Relaxed point defects in BaTi3Nb4O17 (Cmcm)

Each is one defect in a periodic cell, named by the atoms that it adds and removes. Nearby atoms may have rearranged, and its site needn't be the most stable one. Unless it was free, the lattice is the bulk crystal's, which may come from another functional.

One interstitial Li atom (Ba4LiNb16O68Ti12, net moment 1 μB), relaxed in r2SCAN with the lattice free:
101
Lattice="6.6929 0.0014 0 0.0013 8.9902 0 -10.0373 13.4832 20.9841" pbc="T T T"
Ti 6.685 8.984 0
O 0.004 3.536 0.945
O 3.398 8.036 0.975
O 1.344 0.99 1.116
O 5.426 1.006 1.084
O 4.63 5.475 1.136
Ti 3.499 1.011 1.219
Ti -0.144 5.467 1.209
O 2.036 5.494 1.151
O 3.429 2.998 1.364
O -0.109 7.481 1.364
Nb 0.193 2.069 2.264
Nb 3.143 6.606 2.263
O -0.069 5.556 2.994
O 3.484 10.068 3
O 1.509 2.805 3.311
Nb 3.625 3.125 3.348
O 1.859 7.383 3.307
Nb -0.265 7.578 3.35
O -1.207 2.965 3.411
O 0.008 9.431 3.494
O 3.316 4.978 3.643
O 4.561 7.317 3.56
Ba 0.694 4.429 5.244
Li 4.07 6.058 5.244
O 0.054 7.157 5.244
Ba 2.363 9.212 5.244
O 3.351 11.705 5.244
O 3.316 4.978 6.845
O -2.131 7.316 6.929
O 0.008 9.431 6.994
Nb -0.265 7.578 7.139
O -1.206 11.955 7.078
Nb -3.067 12.114 7.141
O 1.86 7.383 7.182
O 1.51 11.796 7.177
O -0.069 5.556 7.494
O -3.209 10.067 7.489
Nb -3.55 6.604 8.226
Nb 0.195 11.059 8.225
O -0.109 7.481 9.125
O -3.262 11.987 9.124
Ti -3.193 10 9.27
Ti -0.143 14.458 9.279
O 2.037 14.484 9.337
O -1.266 9.995 9.404
O 1.346 9.98 9.372
O -2.061 14.463 9.352
O -3.295 8.035 9.514
O 0.005 12.526 9.543
Ti -0.008 8.982 10.489
Ti -3.297 13.486 10.496
O 0.008 14.43 11.347
O -3.32 9.933 11.356
O -5.363 7.965 11.493
O -1.272 7.982 11.544
O -4.638 12.471 11.509
O -2.044 12.473 11.529
Ti -3.41 7.984 11.63
Ti 0.13 12.471 11.625
O 0.035 10.485 11.779
O -3.335 14.982 11.765
Nb -3.242 11.364 12.704
Nb -0.042 15.864 12.698
O 0.023 12.43 13.405
O -3.341 16.926 13.404
Nb -6.609 10.393 13.821
O -4.67 10.615 13.786
O -1.944 10.587 13.803
Nb -3.378 14.887 13.825
O -5.323 15.094 13.779
O -1.359 15.1 13.791
O -3.326 13.043 13.895
O -6.641 17.536 13.895
O -6.669 10.807 15.74
Ba -6.681 13.682 15.732
O -3.322 15.303 15.733
Ba -3.333 18.178 15.74
O -3.295 13.042 17.577
O -6.672 17.537 17.577
Nb -6.724 19.382 17.648
Nb -3.262 14.889 17.651
O -8.015 15.109 17.687
O -5.29 15.082 17.67
O -4.705 19.594 17.682
O -1.976 19.59 17.694
O -6.688 12.43 18.069
O -3.322 16.924 18.068
Nb -6.588 15.858 18.769
Nb -3.388 20.358 18.775
O -3.31 14.98 19.694
O -6.681 19.477 19.708
Ti -3.215 16.966 19.848
Ti -6.754 21.469 19.843
O -5.39 16.967 19.944
O -4.616 21.466 19.929
O -7.984 16.965 19.963
O -8.708 21.45 19.98
O -6.666 14.427 20.117
O -3.337 18.924 20.126
Ti -6.642 17.98 20.977
